Relaxed structures from a DFT study of these cases:
- SiHCl3 adsorbed on dried amorphous SiO2, with strained, exposed Si and 1.4 free OH per nm²
- the reaction SiHCl3 → SiHCl2* + Cl* (opening one of the surface's Si-O bonds) on dried amorphous SiO2, with strained, exposed Si and 1.4 free OH per nm²
- the reaction SiHCl3 → SiCl3* + H* on dried amorphous SiO2, with strained, exposed Si and 1.4 free OH per nm²
- the reaction O-H* + SiHCl3 → O-SiHCl2* + HCl on dried amorphous SiO2, with strained, exposed Si and 1.4 free OH per nm²

They can include metastable forms and reference structures, such as a clean host or a free molecule. Learned potentials proposed many of the starting structures, and made any amorphous part.

A slab (Cl3H9O58Si30), relaxed in r2SCAN+rVV10 with the first 34 atoms held:
100
Lattice="12.0481 0 0 -0.1842 12.0409 0 0 0 27.5" pbc="T T F"
H 6.495 8.504 6
H 1.397 2.37 6.221
H 5.891 4.253 6.189
H 11.44 11.547 6.236
O 0.269 11.59 6.618
O 0.771 2.226 6.933
O 8.161 3.645 7.092
H 10.634 4.226 7.212
Si 6.606 3.958 7.436
Si 6.571 8.685 7.449
Si 0.771 0.764 7.654
O 7.192 10.182 7.744
H 2.94 4.14 7.884
Si 9.444 3.98 8.027
O 5.941 2.668 8.148
O 7.549 7.546 8.092
O 5.076 8.57 8.086
O 2.237 0.405 8.21
O 6.488 5.182 8.481
O 9.145 0.083 8.704
O 11.695 0.874 8.784
O 9.067 5.368 8.81
O 3.884 10.753 8.875
O 9.703 2.679 8.951
Si 7.654 6.183 8.968
Si 7.948 10.878 9
Si 3.326 0.06 9.346
Si 10.2 1.178 9.301
Si 4.285 9.267 9.312
O 8.806 9.659 9.647
O 2.968 8.441 9.835
O 6.863 11.426 10.101
O 5.329 9.28 10.562
O 2.308 11.819 10.685
Si 2.977 4.295 9.354
O 3.071 5.887 9.52
Si 5.339 2.507 9.635
O 4.484 1.142 9.651
O 4.331 3.697 10.007
O 1.74 3.649 10.204
O 7.396 6.401 10.553
Si 2.863 7.041 10.602
O 6.588 2.649 10.651
O 10.467 1.076 10.869
O 1.405 6.802 11.27
Si 9.108 9.526 11.278
O 9.169 3.246 11.536
O 4.094 7.123 11.666
O 10.523 10.165 11.731
Si 7.07 11.624 11.682
O 8.118 0.938 11.848
Si 7.735 2.517 11.756
Si 1.364 3.324 11.761
O 9.013 7.995 11.785
Si 10.453 2.297 11.92
O 11.806 3.161 11.88
Si 7.741 7.004 12.017
Si 5.051 8.42 11.955
O 7.951 10.337 12.084
Si 2.028 0.294 12.16
O 2.088 1.934 12.217
O 6.448 7.854 12.524
O 0.313 11.911 12.498
O 5.792 11.931 12.642
O 1.769 4.632 12.677
Si 1.2 6.175 12.754
O 4.316 9.389 13.011
Si 11.336 10.758 13.013
O 8.072 5.883 13.142
O 7.23 2.965 13.195
O 10.209 1.599 13.337
O 11.735 6.136 13.337
O 2.823 11.64 13.255
O 0.223 9.554 13.566
O 1.946 7.305 13.684
Si 3.613 10.44 14.022
O 10.26 11.333 14.144
Si 9.332 0.522 14.23
Si 6.26 0.085 14.277
Cl 4.658 4.98 14.282
O 7.694 11.721 14.309
Si 1.206 8.58 14.418
Si 7.543 2.649 14.759
Si 8.281 5.698 14.763
Si 11.417 6.354 14.942
O 2.476 9.559 14.868
O 4.853 11.179 14.863
O 6.257 1.581 14.99
O 9.818 6.132 15.117
O 8.824 1.74 15.255
O 7.872 4.17 15.273
O 0.107 7.777 15.375
Cl 2.705 2.577 15.51
H 6.424 6.63 15.541
O 7.375 6.753 15.588
O 0.142 5.24 15.84
Si 3.698 4.291 15.95
H 11.783 4.373 15.912
H 2.764 5.315 16.422
Cl 5.092 3.923 17.384

A slab (Cl3H9O58Si30), relaxed in r2SCAN+rVV10 with the first 34 atoms held:
100
Lattice="12.0481 0 0 -0.1842 12.0409 0 0 0 27.5" pbc="T T F"
H 6.495 8.504 6
H 1.397 2.37 6.221
H 5.891 4.253 6.189
H 11.44 11.547 6.236
O 0.269 11.59 6.618
O 0.771 2.226 6.933
O 8.161 3.645 7.092
H 10.634 4.226 7.212
Si 6.606 3.958 7.436
Si 6.571 8.685 7.449
Si 0.771 0.764 7.654
O 7.192 10.182 7.744
H 2.94 4.14 7.884
Si 9.444 3.98 8.027
O 5.941 2.668 8.148
O 7.549 7.546 8.092
O 5.076 8.57 8.086
O 2.237 0.405 8.21
O 6.488 5.182 8.481
O 9.145 0.083 8.704
O 11.695 0.874 8.784
O 9.067 5.368 8.81
O 3.884 10.753 8.875
O 9.703 2.679 8.951
Si 7.654 6.183 8.968
Si 7.948 10.878 9
Si 3.326 0.06 9.346
Si 10.2 1.178 9.301
Si 4.285 9.267 9.312
O 8.806 9.659 9.647
O 2.968 8.441 9.835
O 6.863 11.426 10.101
O 5.329 9.28 10.562
O 2.308 11.819 10.685
Si 2.92 4.278 9.376
Si 5.336 2.524 9.637
O 3.01 5.87 9.572
O 4.499 1.139 9.662
O 4.285 3.679 10.007
O 1.684 3.617 10.24
O 7.395 6.449 10.54
O 6.606 2.773 10.621
Si 2.86 7.052 10.638
O 10.439 1.029 10.888
Si 9.226 9.548 11.221
O 1.435 6.824 11.374
O 10.755 10.024 11.426
Si 7.742 2.603 11.743
O 9.246 3.22 11.663
O 4.117 7.141 11.678
Si 7.158 11.658 11.666
O 8.065 1.034 11.792
Si 1.347 3.267 11.812
O 9.05 8.044 11.773
Si 7.756 7.09 11.976
Si 5.059 8.447 11.958
Si 10.429 2.143 12.063
O 11.821 2.967 12.059
O 8.194 10.487 12.07
Si 2.088 0.292 12.17
O 2.165 1.922 12.248
O 6.486 7.954 12.506
O 0.372 11.879 12.458
O 1.754 4.583 12.707
O 5.911 11.853 12.688
Si 1.228 6.131 12.833
Si 11.528 10.555 12.752
O 4.343 9.404 13.034
O 7.19 3.122 13.146
O 8.068 5.978 13.096
O 0.517 9.404 13.219
O 2.89 11.66 13.268
O 11.75 6.119 13.391
O 10.096 1.408 13.485
O 2.023 7.18 13.819
O 10.361 10.897 13.832
Si 3.67 10.466 14.049
Si 6.347 0.119 14.301
Si 9.62 0.096 14.375
Si 1.295 8.551 14.363
O 7.789 11.841 14.456
Si 7.293 2.956 14.734
Si 8.168 5.929 14.722
O 6.232 1.669 14.907
O 2.52 9.566 14.872
O 4.92 11.214 14.885
Si 11.362 6.46 14.958
O 9.749 6.18 15.096
O 7.366 4.541 15.182
O 0.036 7.937 15.262
H 6.46 7.134 15.497
O 7.418 7.155 15.464
O 8.599 2.426 15.583
H 10.037 0.253 15.758
O 0.076 5.487 16.001
H 11.746 4.626 16.203
Cl 11.286 2.442 16.875
Si 9.256 2.517 17.051
Cl 8.809 4.249 17.996
Cl 8.606 0.978 18.188

A slab (Cl3H9O58Si30), relaxed in r2SCAN+rVV10 with the first 34 atoms held:
100
Lattice="12.0481 0 0 -0.1842 12.0409 0 0 0 27.5" pbc="T T F"
H 6.495 8.504 6
H 1.397 2.37 6.221
H 5.891 4.253 6.189
H 11.44 11.547 6.236
O 0.269 11.59 6.618
O 0.771 2.226 6.933
O 8.161 3.645 7.092
H 10.634 4.226 7.212
Si 6.606 3.958 7.436
Si 6.571 8.685 7.449
Si 0.771 0.764 7.654
O 7.192 10.182 7.744
H 2.94 4.14 7.884
Si 9.444 3.98 8.027
O 5.941 2.668 8.148
O 7.549 7.546 8.092
O 5.076 8.57 8.086
O 2.237 0.405 8.21
O 6.488 5.182 8.481
O 9.145 0.083 8.704
O 11.695 0.874 8.784
O 9.067 5.368 8.81
O 3.884 10.753 8.875
O 9.703 2.679 8.951
Si 7.654 6.183 8.968
Si 7.948 10.878 9
Si 3.326 0.06 9.346
Si 10.2 1.178 9.301
Si 4.285 9.267 9.312
O 8.806 9.659 9.647
O 2.968 8.441 9.835
O 6.863 11.426 10.101
O 5.329 9.28 10.562
O 2.308 11.819 10.685
Si 2.975 4.293 9.355
O 3.06 5.886 9.524
Si 5.34 2.508 9.636
O 4.483 1.144 9.652
O 4.332 3.7 10.006
O 1.742 3.639 10.206
O 7.394 6.402 10.553
Si 2.859 7.043 10.604
O 6.586 2.657 10.655
O 10.474 1.076 10.869
O 1.402 6.804 11.278
Si 9.109 9.525 11.279
O 9.175 3.247 11.529
O 4.093 7.125 11.664
O 10.524 10.164 11.735
Si 7.074 11.625 11.68
O 8.122 0.938 11.833
Si 7.742 2.516 11.752
Si 1.368 3.32 11.763
O 9.014 7.993 11.784
Si 10.455 2.298 11.919
O 11.81 3.159 11.884
Si 7.74 7.005 12.016
Si 5.051 8.419 11.954
O 7.952 10.336 12.084
Si 2.032 0.292 12.163
O 2.092 1.934 12.233
O 6.449 7.859 12.523
O 0.319 11.906 12.502
O 5.799 11.933 12.644
O 1.775 4.629 12.677
Si 1.204 6.17 12.761
O 4.317 9.388 13.011
Si 11.34 10.754 13.016
O 8.064 5.883 13.141
O 7.25 2.957 13.198
O 10.204 1.6 13.335
O 2.833 11.642 13.254
O 11.746 6.121 13.359
O 0.225 9.545 13.565
O 1.954 7.297 13.693
Cl 4.792 4.857 14.019
Si 3.619 10.44 14.022
Si 9.339 0.524 14.238
O 10.27 11.337 14.151
Si 6.269 0.084 14.278
O 7.704 11.724 14.307
Si 1.211 8.577 14.422
Si 7.548 2.65 14.765
Si 8.269 5.707 14.763
O 2.475 9.565 14.865
O 4.862 11.175 14.862
O 6.266 1.577 14.992
Si 11.409 6.355 14.957
O 9.81 6.132 15.111
O 8.832 1.744 15.265
O 7.862 4.177 15.279
O 0.112 7.775 15.378
H 6.444 6.789 15.54
O 7.403 6.783 15.593
H 2.462 4.706 15.717
Si 3.881 5.041 15.827
O 0.093 5.241 15.891
H 11.649 4.433 16.053
Cl 4.097 6.976 16.445
Cl 4.795 3.827 17.173

A slab (Cl3H9O58Si30), relaxed in r2SCAN+rVV10 with the first 34 atoms held:
100
Lattice="12.0481 0 0 -0.1842 12.0409 0 0 0 27.5" pbc="T T F"
H 6.495 8.504 6
H 1.397 2.37 6.221
H 5.891 4.253 6.189
H 11.44 11.547 6.236
O 0.269 11.59 6.618
O 0.771 2.226 6.933
O 8.161 3.645 7.092
H 10.634 4.226 7.212
Si 6.606 3.958 7.436
Si 6.571 8.685 7.449
Si 0.771 0.764 7.654
O 7.192 10.182 7.744
H 2.94 4.14 7.884
Si 9.444 3.98 8.027
O 5.941 2.668 8.148
O 7.549 7.546 8.092
O 5.076 8.57 8.086
O 2.237 0.405 8.21
O 6.488 5.182 8.481
O 9.145 0.083 8.704
O 11.695 0.874 8.784
O 9.067 5.368 8.81
O 3.884 10.753 8.875
O 9.703 2.679 8.951
Si 7.654 6.183 8.968
Si 7.948 10.878 9
Si 3.326 0.06 9.346
Si 10.2 1.178 9.301
Si 4.285 9.267 9.312
O 8.806 9.659 9.647
O 2.968 8.441 9.835
O 6.863 11.426 10.101
O 5.329 9.28 10.562
O 2.308 11.819 10.685
Si 2.921 4.278 9.376
Si 5.336 2.524 9.637
O 3.013 5.87 9.573
O 4.499 1.139 9.662
O 4.285 3.678 10.007
O 1.684 3.618 10.24
O 7.397 6.448 10.54
O 6.606 2.771 10.622
Si 2.865 7.052 10.64
O 10.438 1.028 10.888
Si 9.228 9.549 11.22
O 1.439 6.823 11.375
O 10.756 10.028 11.424
Si 7.741 2.603 11.745
O 9.245 3.219 11.663
O 4.122 7.141 11.678
Si 7.158 11.658 11.665
O 8.065 1.034 11.796
Si 1.348 3.267 11.812
O 9.055 8.045 11.775
Si 7.756 7.093 11.974
Si 5.061 8.449 11.961
Si 10.429 2.143 12.061
O 11.821 2.966 12.058
O 8.197 10.488 12.07
Si 2.09 0.292 12.171
O 2.166 1.923 12.247
O 6.498 7.974 12.499
O 0.373 11.88 12.461
O 1.751 4.583 12.709
O 5.913 11.852 12.689
Si 1.228 6.132 12.834
Si 11.53 10.555 12.75
O 4.34 9.41 13.029
O 7.191 3.124 13.148
O 8.066 5.989 13.101
O 0.514 9.403 13.218
O 2.892 11.663 13.271
O 11.748 6.121 13.389
O 10.096 1.406 13.484
O 2.02 7.181 13.82
O 10.359 10.892 13.832
Si 3.67 10.465 14.051
Si 6.346 0.119 14.3
Si 9.62 0.096 14.373
Si 1.296 8.552 14.364
O 7.79 11.828 14.462
Si 7.299 2.956 14.736
Si 8.15 5.932 14.727
O 6.237 1.667 14.906
O 2.516 9.571 14.871
O 4.922 11.213 14.886
Si 11.358 6.467 14.954
O 9.737 6.225 15.092
O 7.389 4.535 15.187
O 0.032 7.942 15.262
O 7.269 7.062 15.477
O 8.6 2.412 15.586
H 7.647 7.938 15.567
H 10.039 0.248 15.756
O 0.056 5.49 16.002
H 11.733 4.624 16.193
Cl 11.289 2.436 16.874
Si 9.258 2.507 17.053
Cl 8.807 4.235 18.001
Cl 8.614 0.966 18.192

A slab (Cl3H9O58Si30), relaxed in r2SCAN+rVV10 with the first 34 atoms held:
100
Lattice="12.0481 0 0 -0.1842 12.0409 0 0 0 27.5" pbc="T T F"
H 6.495 8.504 6
H 1.397 2.37 6.221
H 5.891 4.253 6.189
H 11.44 11.547 6.236
O 0.269 11.59 6.618
O 0.771 2.226 6.933
O 8.161 3.645 7.092
H 10.634 4.226 7.212
Si 6.606 3.958 7.436
Si 6.571 8.685 7.449
Si 0.771 0.764 7.654
O 7.192 10.182 7.744
H 2.94 4.14 7.884
Si 9.444 3.98 8.027
O 5.941 2.668 8.148
O 7.549 7.546 8.092
O 5.076 8.57 8.086
O 2.237 0.405 8.21
O 6.488 5.182 8.481
O 9.145 0.083 8.704
O 11.695 0.874 8.784
O 9.067 5.368 8.81
O 3.884 10.753 8.875
O 9.703 2.679 8.951
Si 7.654 6.183 8.968
Si 7.948 10.878 9
Si 3.326 0.06 9.346
Si 10.2 1.178 9.301
Si 4.285 9.267 9.312
O 8.806 9.659 9.647
O 2.968 8.441 9.835
O 6.863 11.426 10.101
O 5.329 9.28 10.562
O 2.308 11.819 10.685
Si 2.974 4.296 9.354
O 3.07 5.888 9.521
Si 5.339 2.508 9.636
O 4.485 1.142 9.652
O 4.327 3.696 10.006
O 1.737 3.652 10.206
O 7.397 6.401 10.554
Si 2.863 7.042 10.603
O 6.585 2.658 10.655
O 10.472 1.078 10.869
O 1.405 6.803 11.272
Si 9.107 9.527 11.279
O 9.171 3.249 11.532
O 4.094 7.125 11.667
O 10.522 10.167 11.734
Si 7.071 11.627 11.681
O 8.12 0.94 11.832
Si 7.738 2.517 11.754
Si 1.364 3.325 11.763
O 9.014 7.996 11.786
Si 10.453 2.299 11.92
O 11.807 3.162 11.887
Si 7.741 7.005 12.017
Si 5.052 8.421 11.955
O 7.95 10.338 12.084
Si 2.029 0.295 12.16
O 2.091 1.935 12.217
O 6.449 7.856 12.523
O 0.314 11.913 12.5
O 5.795 11.938 12.643
O 1.77 4.632 12.68
Si 1.203 6.176 12.756
O 4.318 9.392 13.011
Si 11.338 10.759 13.014
O 8.071 5.884 13.143
O 7.242 2.955 13.2
O 10.201 1.6 13.336
O 11.738 6.137 13.342
O 2.825 11.642 13.255
O 0.227 9.555 13.564
O 1.95 7.306 13.686
Si 3.617 10.443 14.022
Si 9.338 0.523 14.238
Cl 4.682 4.954 14.214
O 10.267 11.336 14.151
Si 6.264 0.089 14.278
O 7.699 11.727 14.304
Si 1.209 8.582 14.419
Si 7.553 2.646 14.764
Si 8.281 5.699 14.764
Si 11.417 6.359 14.945
O 2.48 9.56 14.868
O 4.857 11.182 14.862
O 6.264 1.582 14.997
O 9.816 6.142 15.114
O 8.833 1.738 15.268
O 7.88 4.169 15.275
O 0.11 7.78 15.376
Cl 2.729 2.581 15.503
H 6.425 6.592 15.591
O 7.372 6.747 15.593
Si 3.696 4.323 15.887
H 11.759 4.385 15.936
O 0.131 5.244 15.851
H 2.744 5.354 16.301
Cl 5.071 4.033 17.359

A slab (Cl3H9O58Si30), relaxed in r2SCAN+rVV10 with the first 34 atoms held:
100
Lattice="12.0481 0 0 -0.1842 12.0409 0 0 0 27.5" pbc="T T F"
H 6.495 8.504 6
H 1.397 2.37 6.221
H 5.891 4.253 6.189
H 11.44 11.547 6.236
O 0.269 11.59 6.618
O 0.771 2.226 6.933
O 8.161 3.645 7.092
H 10.634 4.226 7.212
Si 6.606 3.958 7.436
Si 6.571 8.685 7.449
Si 0.771 0.764 7.654
O 7.192 10.182 7.744
H 2.94 4.14 7.884
Si 9.444 3.98 8.027
O 5.941 2.668 8.148
O 7.549 7.546 8.092
O 5.076 8.57 8.086
O 2.237 0.405 8.21
O 6.488 5.182 8.481
O 9.145 0.083 8.704
O 11.695 0.874 8.784
O 9.067 5.368 8.81
O 3.884 10.753 8.875
O 9.703 2.679 8.951
Si 7.654 6.183 8.968
Si 7.948 10.878 9
Si 3.326 0.06 9.346
Si 10.2 1.178 9.301
Si 4.285 9.267 9.312
O 8.806 9.659 9.647
O 2.968 8.441 9.835
O 6.863 11.426 10.101
O 5.329 9.28 10.562
O 2.308 11.819 10.685
Si 2.919 4.278 9.376
Si 5.335 2.525 9.638
O 3.01 5.869 9.573
O 4.499 1.139 9.662
O 4.284 3.679 10.006
O 1.684 3.614 10.241
O 7.393 6.453 10.536
O 6.6 2.771 10.63
Si 2.864 7.052 10.64
O 10.438 1.032 10.894
Si 9.238 9.546 11.214
O 1.436 6.827 11.373
O 10.773 10.013 11.398
O 9.244 3.223 11.648
Si 7.743 2.604 11.746
O 4.124 7.139 11.675
Si 7.168 11.652 11.663
O 8.065 1.034 11.797
Si 1.349 3.267 11.814
O 9.061 8.044 11.769
Si 7.756 7.099 11.967
Si 5.06 8.449 11.96
Si 10.426 2.154 12.063
O 11.822 2.966 12.062
O 8.208 10.485 12.065
Si 2.095 0.292 12.173
O 2.167 1.922 12.249
O 6.501 7.98 12.494
O 0.377 11.877 12.458
O 1.752 4.585 12.704
Si 11.527 10.556 12.731
O 5.933 11.825 12.699
Si 1.225 6.133 12.832
O 4.335 9.404 13.029
O 8.067 5.99 13.087
O 7.22 3.127 13.157
O 0.488 9.403 13.242
O 2.897 11.66 13.27
O 11.745 6.12 13.388
O 10.071 1.449 13.507
O 2.017 7.184 13.815
O 10.312 10.913 13.755
Si 3.67 10.459 14.055
Si 6.342 0.124 14.304
Si 9.632 0.114 14.36
Si 1.289 8.547 14.373
O 7.811 11.882 14.494
Si 7.254 2.965 14.747
Si 8.137 5.948 14.713
O 6.169 1.677 14.855
O 2.511 9.568 14.87
O 4.929 11.202 14.888
Si 11.347 6.45 14.954
O 9.722 6.234 15.093
O 7.366 4.56 15.173
O 0.039 7.914 15.275
O 7.26 7.091 15.448
H 7.663 7.951 15.58
O 8.432 2.41 15.746
O 0.01 5.423 15.98
Cl 10.433 0.202 16.232
H 11.555 4.665 16.292
Si 8.504 2.66 17.358
H 7.604 3.75 17.748
Cl 10.393 3.207 17.905
Cl 7.907 1.007 18.375

A slab (Cl3H9O58Si30), relaxed in r2SCAN+rVV10 with the first 34 atoms held:
100
Lattice="12.0481 0 0 -0.1842 12.0409 0 0 0 27.5" pbc="T T F"
H 6.495 8.504 6
H 1.397 2.37 6.221
H 5.891 4.253 6.189
H 11.44 11.547 6.236
O 0.269 11.59 6.618
O 0.771 2.226 6.933
O 8.161 3.645 7.092
H 10.634 4.226 7.212
Si 6.606 3.958 7.436
Si 6.571 8.685 7.449
Si 0.771 0.764 7.654
O 7.192 10.182 7.744
H 2.94 4.14 7.884
Si 9.444 3.98 8.027
O 5.941 2.668 8.148
O 7.549 7.546 8.092
O 5.076 8.57 8.086
O 2.237 0.405 8.21
O 6.488 5.182 8.481
O 9.145 0.083 8.704
O 11.695 0.874 8.784
O 9.067 5.368 8.81
O 3.884 10.753 8.875
O 9.703 2.679 8.951
Si 7.654 6.183 8.968
Si 7.948 10.878 9
Si 3.326 0.06 9.346
Si 10.2 1.178 9.301
Si 4.285 9.267 9.312
O 8.806 9.659 9.647
O 2.968 8.441 9.835
O 6.863 11.426 10.101
O 5.329 9.28 10.562
O 2.308 11.819 10.685
Si 2.922 4.275 9.379
Si 5.34 2.522 9.64
O 3.01 5.867 9.58
O 4.5 1.138 9.663
O 4.288 3.678 10.008
O 1.687 3.612 10.244
O 7.389 6.456 10.534
O 6.607 2.764 10.63
Si 2.867 7.053 10.642
O 10.446 1.029 10.892
Si 9.239 9.542 11.213
O 1.439 6.832 11.378
O 10.778 10.002 11.387
O 9.249 3.215 11.67
O 4.123 7.144 11.681
Si 7.17 11.653 11.664
O 8.081 1.028 11.788
Si 7.745 2.596 11.753
Si 1.347 3.261 11.816
O 9.062 8.04 11.768
Si 7.754 7.099 11.966
Si 5.063 8.452 11.962
Si 10.429 2.14 12.071
O 11.823 2.958 12.067
O 8.209 10.483 12.063
Si 2.096 0.287 12.174
O 2.165 1.917 12.253
O 6.503 7.986 12.492
O 0.382 11.86 12.459
O 1.747 4.583 12.708
Si 11.534 10.536 12.72
O 5.941 11.846 12.707
Si 1.221 6.13 12.829
O 4.341 9.41 13.031
O 8.05 5.985 13.08
O 7.205 3.099 13.161
O 0.493 9.379 13.231
O 2.899 11.66 13.274
O 11.74 6.124 13.382
O 10.096 1.411 13.51
O 10.32 10.879 13.747
O 2.017 7.163 13.832
Si 3.678 10.464 14.056
Si 6.358 0.131 14.317
Si 9.637 0.078 14.351
Si 1.294 8.541 14.371
O 7.821 11.863 14.488
Si 8.111 5.956 14.71
Si 7.279 2.984 14.759
O 6.23 1.671 14.913
Si 11.32 6.454 14.941
O 2.515 9.562 14.867
O 4.933 11.211 14.891
O 7.292 4.586 15.139
O 9.702 6.264 15.059
O 0.05 7.905 15.287
O 7.251 7.121 15.43
H 7.704 7.94 15.639
O 8.551 2.524 15.678
O 11.902 5.343 15.972
Cl 10.389 0.096 16.249
H 0.709 5.51 16.373
Si 9.054 2.777 17.214
H 10.503 2.658 17.31
Cl 8.584 4.639 17.915
Cl 8.07 1.466 18.427

A slab (Cl2H8O58Si30), relaxed in r2SCAN+rVV10 with the first 34 atoms held:
98
Lattice="12.0481 0 0 -0.1842 12.0409 0 0 0 27.5" pbc="T T F"
H 6.495 8.504 6
H 1.397 2.37 6.221
H 5.891 4.253 6.189
H 11.44 11.547 6.236
O 0.269 11.59 6.618
O 0.771 2.226 6.933
O 8.161 3.645 7.092
H 10.634 4.226 7.212
Si 6.606 3.958 7.436
Si 6.571 8.685 7.449
Si 0.771 0.764 7.654
O 7.192 10.182 7.744
H 2.94 4.14 7.884
Si 9.444 3.98 8.027
O 5.941 2.668 8.148
O 7.549 7.546 8.092
O 5.076 8.57 8.086
O 2.237 0.405 8.21
O 6.488 5.182 8.481
O 9.145 0.083 8.704
O 11.695 0.874 8.784
O 9.067 5.368 8.81
O 3.884 10.753 8.875
O 9.703 2.679 8.951
Si 7.654 6.183 8.968
Si 7.948 10.878 9
Si 3.326 0.06 9.346
Si 10.2 1.178 9.301
Si 4.285 9.267 9.312
O 8.806 9.659 9.647
O 2.968 8.441 9.835
O 6.863 11.426 10.101
O 5.329 9.28 10.562
O 2.308 11.819 10.685
Si 2.975 4.295 9.355
O 3.061 5.887 9.521
Si 5.34 2.508 9.635
O 4.484 1.143 9.652
O 4.332 3.7 10.004
O 1.744 3.641 10.208
O 7.393 6.405 10.552
Si 2.859 7.041 10.605
O 6.59 2.653 10.65
O 10.468 1.079 10.869
O 1.406 6.797 11.285
Si 9.112 9.53 11.277
O 9.174 3.248 11.539
O 4.097 7.122 11.661
O 10.527 10.168 11.729
Si 7.072 11.626 11.681
O 8.117 0.942 11.847
Si 7.737 2.52 11.756
Si 1.374 3.323 11.769
O 9.015 7.998 11.784
Si 10.459 2.299 11.922
O 11.815 3.159 11.888
Si 7.742 7.009 12.01
Si 5.05 8.417 11.953
O 7.955 10.34 12.084
Si 2.033 0.295 12.162
O 2.098 1.934 12.23
O 6.452 7.859 12.528
O 0.315 11.916 12.497
O 5.795 11.929 12.644
O 1.792 4.627 12.682
Si 1.216 6.167 12.774
O 4.317 9.387 13.01
Si 11.342 10.761 13.011
O 8.086 5.886 13.132
O 7.232 2.97 13.197
O 10.209 1.596 13.336
O 2.829 11.637 13.254
O 11.754 6.107 13.37
O 0.231 9.56 13.56
O 1.948 7.315 13.689
Si 3.615 10.438 14.023
O 10.265 11.331 14.145
Si 9.337 0.519 14.231
Si 6.266 0.08 14.278
O 7.7 11.716 14.31
Si 1.207 8.585 14.422
Cl 4.701 5.457 14.667
Si 8.291 5.679 14.741
Si 7.545 2.641 14.756
O 2.478 9.563 14.872
O 4.86 11.172 14.863
O 6.264 1.575 14.99
Si 11.42 6.358 14.966
O 9.807 6.147 15.119
O 8.828 1.738 15.255
O 7.881 4.165 15.276
O 0.097 7.793 15.373
O 7.295 6.694 15.522
H 5.231 8.152 15.557
Si 5.712 6.796 15.832
O 0.116 5.272 15.912
H 11.743 4.421 16.04
Cl 5.371 6.355 17.786

A slab (Cl3H9O58Si30), relaxed in r2SCAN+rVV10 with the first 34 atoms held:
100
Lattice="12.0481 0 0 -0.1842 12.0409 0 0 0 27.5" pbc="T T F"
H 6.495 8.504 6
H 1.397 2.37 6.221
H 5.891 4.253 6.189
H 11.44 11.547 6.236
O 0.269 11.59 6.618
O 0.771 2.226 6.933
O 8.161 3.645 7.092
H 10.634 4.226 7.212
Si 6.606 3.958 7.436
Si 6.571 8.685 7.449
Si 0.771 0.764 7.654
O 7.192 10.182 7.744
H 2.94 4.14 7.884
Si 9.444 3.98 8.027
O 5.941 2.668 8.148
O 7.549 7.546 8.092
O 5.076 8.57 8.086
O 2.237 0.405 8.21
O 6.488 5.182 8.481
O 9.145 0.083 8.704
O 11.695 0.874 8.784
O 9.067 5.368 8.81
O 3.884 10.753 8.875
O 9.703 2.679 8.951
Si 7.654 6.183 8.968
Si 7.948 10.878 9
Si 3.326 0.06 9.346
Si 10.2 1.178 9.301
Si 4.285 9.267 9.312
O 8.806 9.659 9.647
O 2.968 8.441 9.835
O 6.863 11.426 10.101
O 5.329 9.28 10.562
O 2.308 11.819 10.685
Si 2.977 4.295 9.354
O 3.07 5.887 9.521
Si 5.34 2.507 9.635
O 4.484 1.142 9.651
O 4.33 3.697 10.007
O 1.74 3.648 10.205
O 7.395 6.402 10.553
Si 2.862 7.042 10.602
O 6.588 2.651 10.651
O 10.468 1.076 10.869
O 1.404 6.803 11.271
Si 9.108 9.526 11.279
O 9.17 3.246 11.535
O 4.094 7.123 11.665
O 10.523 10.164 11.732
Si 7.07 11.624 11.682
O 8.119 0.938 11.845
Si 7.736 2.516 11.756
Si 1.364 3.324 11.762
O 9.013 7.995 11.785
Si 10.454 2.298 11.92
O 11.807 3.161 11.883
Si 7.74 7.004 12.017
Si 5.051 8.42 11.955
O 7.95 10.337 12.084
Si 2.028 0.294 12.16
O 2.089 1.934 12.217
O 6.448 7.855 12.524
O 0.313 11.91 12.499
O 5.792 11.932 12.642
O 1.771 4.632 12.677
Si 1.201 6.174 12.755
O 4.317 9.39 13.012
Si 11.336 10.758 13.013
O 8.07 5.883 13.142
O 7.232 2.963 13.196
O 10.208 1.599 13.337
O 11.736 6.136 13.339
O 2.823 11.639 13.255
O 0.223 9.554 13.566
O 1.947 7.305 13.685
Si 3.614 10.441 14.022
O 10.261 11.333 14.146
Si 9.333 0.522 14.233
Si 6.261 0.085 14.277
Cl 4.668 4.99 14.255
O 7.695 11.722 14.308
Si 1.206 8.58 14.419
Si 7.544 2.648 14.76
Si 8.28 5.698 14.763
Si 11.417 6.354 14.943
O 2.477 9.558 14.868
O 4.854 11.18 14.863
O 6.259 1.58 14.991
O 9.817 6.133 15.116
O 8.826 1.74 15.258
O 7.873 4.17 15.274
O 0.108 7.776 15.375
Cl 2.719 2.594 15.501
H 6.425 6.634 15.544
O 7.377 6.753 15.59
O 0.134 5.239 15.846
Si 3.7 4.318 15.924
H 11.759 4.381 15.931
H 2.759 5.343 16.377
Cl 5.088 3.976 17.371
